Relaxed structures from a DFT study of these cases:
- the sublimation Ga2(tBu)4(C2H6NO)2(s) → Ga2(tBu)4(C2H6NO)2(g) (C2H6NO has SMILES CN(C)[O-]); molecular crystal, 2 formula units per primitive cell
- the sublimation 1/2 Ga2(tBu)4(C2H6NO)2(s) → GaC10H24NO(g) (C2H6NO has SMILES CN(C)[O-]); molecular crystal, 2 formula units per primitive cell
- solid Ga2(tBu)4(C2H6NO)2 (C2H6NO has SMILES CN(C)[O-]); molecular crystal, 2 formula units per primitive cell
- gaseous Ga2(tBu)4(C2H6NO)2 (C2H6NO has SMILES CN(C)[O-]); 2 formula units per primitive cell
- gaseous GaC10H24NO, the monomer of Ga2(tBu)4(C2H6NO)2 (C2H6NO has SMILES CN(C)[O-]); 2 formula units per primitive cell

They can include metastable forms, forms that only their symmetry keeps from distorting, and reference structures, such as a clean host or a free molecule. Many lattices were held, and may come from another functional.

The crystal (GaC10H24NO), relaxed in rev-vdW-DF2 with the lattice free:
{"group": "P-1", "cell": {"a": 8.504, "b": 10.954, "c": 14.172, "alpha": 73.94, "beta": 75.58, "gamma": 80.44}, "sites": [["C", "2i", 0.0125, 0.564, 0.213], ["C", "2i", 0.0567, 0.1851, 0.1145], ["C", "2i", 0.0685, 0.4986, 0.8441], ["C", "2i", 0.069, 0.768, 0.6089], ["C", "2i", 0.0809, 0.6851, 0.1398], ["C", "2i", 0.081, 0.9821, 0.2442], ["C", "2i", 0.117, 0.3958, 0.7015], ["C", "2i", 0.1419, 0.1982, 0.4828], ["C", "2i", 0.179, 0.0799, 0.1595], ["C", "2i", 0.2284, 0.5861, 0.4044], ["C", "2i", 0.2747, 0.0116, 0.0782], ["C", "2i", 0.3469, 0.516, 0.3307], ["C", "2i", 0.3751, 0.0385, 0.7867], ["C", "2i", 0.402, 0.6693, 0.8667], ["C", "2i", 0.4052, 0.9146, 0.6586], ["C", "2i", 0.412, 0.9183, 0.372], ["C", "2i", 0.454, 0.6135, 0.2527], ["C", "2i", 0.4569, 0.4152, 0.3905], ["C", "2i", 0.4642, 0.3002, 0.0135], ["C", "2i", 0.4984, 0.9764, 0.7096], ["Ga", "2i", 0.2124, 0.452, 0.2558], ["Ga", "2i", 0.332, 0.1449, 0.2209], ["H", "2i", 0.0104, 0.0499, 0.785], ["H", "2i", 0.0152, 0.0222, 0.3082], ["H", "2i", 0.02, 0.2481, 0.8886], ["H", "2i", 0.0201, 0.4692, 0.0941], ["H", "2i", 0.0213, 0.7666, 0.8292], ["H", "2i", 0.0242, 0.8575, 0.9155], ["H", "2i", 0.065, 0.1403, 0.549], ["H", "2i", 0.0679, 0.3453, 0.6597], ["H", "2i", 0.0948, 0.6664, 0.6056], ["H", "2i", 0.0981, 0.7778, 0.6775], ["H", "2i", 0.1144, 0.2599, 0.0519], ["H", "2i", 0.1201, 0.2993, 0.488], ["H", "2i", 0.1306, 0.5811, 0.7943], ["H", "2i", 0.1392, 0.7371, 0.1759], ["H", "2i", 0.142, 0.5236, 0.4609], ["H", "2i", 0.1474, 0.8255, 0.5433], ["H", "2i", 0.1564, 0.6695, 0.3655], ["H", "2i", 0.1595, 0.8963, 0.2734], ["H", "2i", 0.163, 0.4288, 0.8771], ["H", "2i", 0.1704, 0.6631, 0.074], ["H", "2i", 0.176, 0.4771, 0.6469], ["H", "2i", 0.1884, 0.9715, 0.0503], ["H", "2i", 0.2152, 0.3295, 0.733], ["H", "2i", 0.2706, 0.1631, 0.4827], ["H", "2i", 0.2843, 0.1071, 0.7494], ["H", "2i", 0.2979, 0.6221, 0.446], ["H", "2i", 0.3058, 0.9683, 0.8481], ["H", "2i", 0.3126, 0.7527, 0.8753], ["H", "2i", 0.3185, 0.9578, 0.4283], ["H", "2i", 0.3239, 0.8467, 0.7126], ["H", "2i", 0.3263, 0.9897, 0.6163], ["H", "2i", 0.3445, 0.0757, 0.0126], ["H", "2i", 0.3461, 0.2949, 0.9977], ["H", "2i", 0.3519, 0.8618, 0.3407], ["H", "2i", 0.3583, 0.5836, 0.9235], ["H", "2i", 0.3607, 0.9312, 0.1074], ["H", "2i", 0.3822, 0.6903, 0.2075], ["H", "2i", 0.3867, 0.3475, 0.4531], ["H", "2i", 0.4186, 0.6553, 0.7911], ["H", "2i", 0.4339, 0.0924, 0.8211], ["H", "2i", 0.4507, 0.4312, 0.7994], ["H", "2i", 0.4526, 0.6409, 0.6557], ["H", "2i", 0.453, 0.7863, 0.9964], ["H", "2i", 0.4734, 0.5368, 0.5762], ["H", "2i", 0.4809, 0.6145, 0.0374], ["H", "2i", 0.4832, 0.3406, 0.7084], ["H", "2i", 0.4868, 0.8643, 0.6045], ["H", "2i", 0.4994, 0.1494, 0.588], ["N", "2i", 0.1002, 0.183, 0.3935], ["N", "2i", 0.4398, 0.3086, 0.1187], ["O", "2i", 0.2038, 0.2589, 0.3055], ["O", "2i", 0.3285, 0.4221, 0.1259]]}

A free molecule (20 C, 2 Ga, 48 H, 2 N and 2 O atoms), relaxed in rev-vdW-DF2:
74
pbc="F F F"
H -2.214 1.669 1.713
H -3.105 2.697 0.555
H -1.348 2.973 0.82
H -1.527 1.226 -2.384
H -0.974 2.723 -1.555
H -2.726 2.424 -1.823
H 4.172 2.125 -2.489
H 3.923 0.775 -1.35
H 4.004 2.454 -0.75
H 2.355 3.751 -2.988
H 2.093 4.104 -1.265
H 0.731 3.596 -2.291
H 2.308 1.436 -3.884
H 0.659 1.235 -3.255
H 1.916 0.045 -2.832
H 3.525 2.047 3.079
H 3.95 1.676 1.391
H 3.152 0.448 2.392
H 1.201 2.35 3.804
H 0.654 0.8 3.137
H -0.168 2.302 2.673
H 2.219 4.084 2.466
H 1 4.045 1.169
H 2.725 3.829 0.781
H -2.386 -1.3 3.786
H -1.685 0.013 2.813
H -0.674 -1.351 3.333
H -2.577 -3.628 2.875
H -2.294 -3.976 1.155
H -0.92 -3.657 2.239
H -4.168 -1.743 2.327
H -3.966 -2.167 0.613
H -3.719 -0.487 1.14
H 0.376 -1.971 -2.818
H -1.03 -2.038 -3.905
H -0.629 -0.539 -3.037
H -0.688 -4.091 -1.605
H -2.014 -3.981 -2.78
H -2.374 -3.992 -1.041
H -3.296 -1.881 -3.146
H -3.763 -1.945 -1.434
H -3.066 -0.456 -2.097
H 2.582 -1.856 1.812
H 1.001 -2.608 2.257
H 1.181 -0.825 2.251
H 1.326 -2.891 -1.381
H 1.041 -3.808 0.138
H 2.641 -3.028 -0.173
O 1.809 -0.645 -0.289
N -1.901 1.249 -0.319
O -0.64 0.56 -0.043
C -2.143 2.199 0.755
C -1.763 1.944 -1.591
C 3.634 1.816 -1.569
C 1.801 3.429 -2.082
C 1.723 1.115 -2.998
C 3.18 1.524 2.164
C 0.816 1.859 2.886
C 1.942 3.585 1.515
C -1.674 -1.076 2.967
C -1.954 -3.357 1.999
C -3.56 -1.54 1.422
C -0.663 -1.632 -2.94
C -1.663 -3.616 -1.794
C -3.005 -1.554 -2.128
C 1.485 -1.754 1.761
C 1.551 -2.943 -0.313
C 2.116 1.959 -1.785
C 1.807 2.071 1.741
C -2.082 -1.853 1.711
C -1.594 -2.08 -1.81
N 1.077 -1.708 0.344
Ga 1.312 1.22 -0.061
Ga -1.033 -1.381 0.023

A free molecule (10 C, 1 Ga, 24 H, 1 N and 1 O atoms), relaxed in rev-vdW-DF2:
37
pbc="F F F"
H -1.469 -3.527 1.289
H -1.883 -2.69 2.832
H -0.236 -2.545 2.151
H -3.382 -0.568 0.248
H -3.731 -1.532 1.714
H -3.321 -2.362 0.164
H 3.111 -1.028 -2.497
H 2.376 -1.805 -1.074
H 3.087 -0.172 -0.938
H 1.973 0.92 -3.652
H 1.963 1.819 -2.117
H 0.448 1.589 -3.026
H 0.99 -1.405 -3.811
H -0.575 -0.778 -3.233
H 0.184 -2.151 -2.4
H 0.65 1.594 3.242
H 1.641 0.413 2.356
H -0.059 0.027 2.762
H -1.266 2.805 2.106
H -1.972 1.238 1.622
H -1.656 2.503 0.397
H 1.131 3.37 1.529
H 0.787 3.107 -0.197
H 2.136 2.244 0.586
O -0.956 -1.41 -0.057
N -1.713 -1.406 1.196
Ga 0.125 0.063 -0.294
C -1.304 -2.615 1.899
C -3.114 -1.478 0.803
C 2.5 -0.839 -1.592
C 1.391 1.102 -2.726
C 0.39 -1.194 -2.903
C 0.622 0.829 2.44
C -1.271 2.028 1.315
C 1.103 2.603 0.731
C 1.151 -0.223 -1.995
C 0.147 1.473 1.131

A free molecule (10 C, 1 Ga, 24 H, 1 N and 1 O atoms), relaxed in rev-vdW-DF2:
37
pbc="F F F"
H 0.721 2.818 2.691
H 0.708 1.16 3.404
H -0.693 1.746 2.454
H 2.902 0.959 0.463
H 2.822 0.697 2.233
H 2.769 2.37 1.557
H 1.012 -2.127 -3.147
H -0.343 -0.977 -3.048
H -0.27 -2.368 -1.939
H 2.705 -2.309 -1.325
H 1.449 -2.46 -0.073
H 2.705 -1.207 0.071
H 2.657 0.851 -1.608
H 1.428 0.876 -2.88
H 2.717 -0.354 -2.922
H -3.797 1.073 0.688
H -2.752 1.791 -0.564
H -2.305 1.938 1.141
H -3.118 -1.034 1.901
H -1.62 -0.26 2.467
H -1.545 -1.804 1.586
H -3.743 -1.085 -0.513
H -2.222 -1.941 -0.857
H -2.646 -0.473 -1.773
O 0.547 2.034 0.183
N 1.004 1.231 1.326
Ga -0.069 0.253 -0.225
C 0.397 1.772 2.543
C 2.464 1.319 1.398
C 0.336 -1.601 -2.444
C 2.05 -1.73 -0.642
C 2.038 0.208 -2.25
C -2.743 1.255 0.399
C -2.06 -0.83 1.635
C -2.676 -0.941 -0.775
C 1.168 -0.772 -1.455
C -1.995 -0.079 0.298
